Relaxed structures: P-3m1 PtS2(0001) on Fm-3m CaSe(100)

5 cells of PtS2(0001) on 3 of CaSe(100), with [1-100] along [001]; the film is strained by −0.1% and −3.9% in the plane and +3.1% along its normal. The learned potential PET-MAD placed the film on the substrate, for up to three pairs of terminations. DFT then relaxed up to 6 Å on each side of the interface, with the rest of the substrate held and the rest of the film rigid, and the same atoms of each slab alone.

The interface (21 Ca, 25 Pt, 50 S and 21 Se atoms), relaxed in r2SCAN+rVV10:
117
Lattice="4.1864 4.1864 0 -8.3727 4.1864 0 0 0 57.6" pbc="T T F"
Se -2.093 2.092 6.629
Se -6.279 6.279 6.629
Se -2.093 6.279 6.629
Ca -4.186 4.185 6.741
Ca 0.001 4.185 6.741
Ca -4.186 8.372 6.741
Ca -2.093 2.093 9.594
Ca 2.094 2.093 9.594
Se -4.188 4.186 9.635
Se -0.002 4.186 9.635
Se 4.185 4.186 9.635
Ca -2.093 6.279 9.594
Ca 0 0 12.573
Se -2.093 2.093 12.573
Se 2.093 2.093 12.573
Ca -4.186 4.186 12.573
Ca 0 4.186 12.573
Se -2.093 6.279 12.573
Se 0 0 15.533
Ca -2.093 2.093 15.533
Ca 2.093 2.093 15.533
Se -4.186 4.186 15.533
Se 0 4.186 15.533
Ca -2.093 6.279 15.533
Ca 0 0 18.493
Se -2.093 2.093 18.493
Se 2.093 2.093 18.493
Ca -4.186 4.186 18.493
Ca 0 4.186 18.493
Se -2.093 6.279 18.493
Se 0.008 0.01 21.444
Ca 2.101 2.103 21.448
Se -4.186 4.187 21.441
Se 0.013 4.2 21.444
Ca -2.092 6.281 21.444
Ca -2.08 2.106 21.45
Se -2.06 2.124 24.4
Se 2.107 2.111 24.389
Ca -8.358 4.195 24.368
Ca -4.198 4.177 24.36
Ca 0.023 4.214 24.368
Se -2.105 6.267 24.376
S -5.297 3.377 27.434
S -1.977 4.189 27.448
S -4.467 6.706 27.441
S 0.516 1.646 27.463
S 1.341 4.99 27.468
Pt -3.388 2.767 28.726
Pt 3.298 4.433 28.744
Pt -5.898 5.288 28.719
Pt -2.54 6.128 28.713
Pt -0.055 3.592 28.751
S -1.476 2.17 30.012
S 1.878 3.015 30.006
S -7.309 3.878 29.98
S -3.95 4.719 29.967
S -0.613 5.539 29.991
S 0.437 1.572 32.78
S -5.423 3.247 32.78
S -2.075 4.084 32.78
S 1.275 4.921 32.78
S -4.586 6.596 32.78
Pt -3.487 2.673 34.048
Pt -0.138 3.511 34.048
Pt 3.212 4.348 34.048
Pt -5.998 5.185 34.048
Pt -2.649 6.023 34.048
S -1.549 2.1 35.317
S 1.8 2.937 35.317
S -7.41 3.774 35.317
S -4.061 4.612 35.317
S -0.712 5.449 35.317
S 0.437 1.572 38.031
S -5.423 3.247 38.031
S -2.075 4.084 38.031
S 1.275 4.921 38.031
S -4.586 6.596 38.031
Pt -3.487 2.673 39.3
Pt -0.138 3.511 39.3
Pt 3.212 4.348 39.3
Pt -5.998 5.185 39.3
Pt -2.649 6.023 39.3
S -1.549 2.1 40.568
S 1.8 2.937 40.568
S -7.41 3.774 40.568
S -4.061 4.612 40.568
S -0.712 5.449 40.568
S 0.437 1.572 43.283
S -5.423 3.247 43.283
S -2.075 4.084 43.283
S 1.275 4.921 43.283
S -4.586 6.596 43.283
Pt -3.487 2.673 44.551
Pt -0.138 3.511 44.551
Pt 3.212 4.348 44.551
Pt -5.998 5.185 44.551
Pt -2.649 6.023 44.551
S -1.549 2.1 45.82
S 1.8 2.937 45.82
S -7.41 3.774 45.82
S -4.061 4.612 45.82
S -0.712 5.449 45.82
S 0.37 1.498 48.509
S -5.491 3.172 48.509
S -2.142 4.01 48.509
S 1.207 4.847 48.509
S -4.654 6.521 48.509
Pt -3.557 2.594 49.766
Pt -0.208 3.431 49.766
Pt 3.141 4.268 49.766
Pt -6.069 5.105 49.766
Pt -2.72 5.943 49.766
S -1.622 2.018 51.044
S 1.727 2.855 51.044
S -4.134 4.53 51.044
S -0.785 5.367 51.044
S -3.297 7.879 51.044

The strained slab of P-3m1 PtS2(0001) alone (25 Pt and 50 S atoms), relaxed in r2SCAN+rVV10:
75
Lattice="4.1864 4.1864 0 -8.3727 4.1864 0 0 0 38.4" pbc="T T F"
S 0.547 1.678 7.456
S -5.314 3.352 7.457
S -1.965 4.19 7.458
S 1.384 5.027 7.456
S -4.477 6.7 7.456
Pt -3.38 2.773 8.736
Pt -0.03 3.611 8.735
Pt 3.319 4.448 8.735
Pt -5.891 5.285 8.735
Pt -2.542 6.123 8.735
S -1.446 2.197 9.991
S 1.903 3.034 9.992
S -7.307 3.871 9.992
S -3.958 4.708 9.992
S -0.609 5.545 9.991
S 0.469 1.606 12.68
S -5.392 3.28 12.68
S -2.043 4.118 12.68
S 1.306 4.955 12.68
S -4.554 6.63 12.68
Pt -3.455 2.707 13.948
Pt -0.106 3.545 13.948
Pt 3.243 4.382 13.948
Pt -5.967 5.219 13.948
Pt -2.618 6.056 13.948
S -1.518 2.134 15.217
S 1.832 2.971 15.217
S -7.378 3.808 15.217
S -4.029 4.646 15.217
S -0.68 5.483 15.217
S 0.469 1.606 17.932
S -5.392 3.28 17.932
S -2.043 4.118 17.932
S 1.306 4.955 17.932
S -4.554 6.63 17.932
Pt -3.455 2.707 19.2
Pt -0.106 3.545 19.2
Pt 3.243 4.382 19.2
Pt -5.967 5.219 19.2
Pt -2.618 6.056 19.2
S -1.518 2.134 20.469
S 1.832 2.971 20.469
S -7.378 3.808 20.469
S -4.029 4.646 20.469
S -0.68 5.483 20.469
S 0.469 1.606 23.183
S -5.392 3.28 23.183
S -2.043 4.118 23.183
S 1.306 4.955 23.183
S -4.554 6.63 23.183
Pt -3.455 2.707 24.452
Pt -0.106 3.545 24.452
Pt 3.243 4.382 24.452
Pt -5.967 5.219 24.452
Pt -2.618 6.056 24.452
S -1.518 2.134 25.72
S 1.832 2.971 25.72
S -7.378 3.808 25.72
S -4.029 4.646 25.72
S -0.68 5.483 25.72
S 0.402 1.532 28.41
S -5.459 3.206 28.41
S -2.11 4.043 28.41
S 1.239 4.881 28.41
S -4.622 6.555 28.41
Pt -3.525 2.627 29.666
Pt -0.176 3.465 29.666
Pt 3.173 4.302 29.666
Pt -6.037 5.139 29.666
Pt -2.688 5.976 29.666
S -1.59 2.052 30.944
S 1.759 2.889 30.944
S -7.451 3.727 30.944
S -4.102 4.564 30.944
S -0.753 5.401 30.944
